Relaxed structures from a DFT study of gaseous CaF2; name: calcium difluoride

They can include metastable forms and fragments. An ion may have rearranged or come apart. Learned potentials proposed many of the starting structures.

The neutral form of CaF2 (1 Ca and 2 F atoms, singlet), relaxed in ωB97X-D3(BJ):
3
pbc="F F F"
Ca -0.08 -0.266 0.165
F 1.874 -0.014 0.577
F -1.794 0.28 -0.741

The cation of CaF2 (1 Ca and 2 F atoms, charge +1, doublet), relaxed in ωB97X-D3(BJ):
3
pbc="F F F"
Ca 0.281 -0.004 -1.18
F 0.813 0.034 0.818
F -1.093 -0.03 0.362

The anion of CaF2 (1 Ca and 2 F atoms, charge -1, doublet), relaxed in ωB97X-D3(BJ):
3
pbc="F F F"
Ca -0.145 -0.599 0.319
F 1.748 0.204 0.419
F -1.603 0.395 -0.738
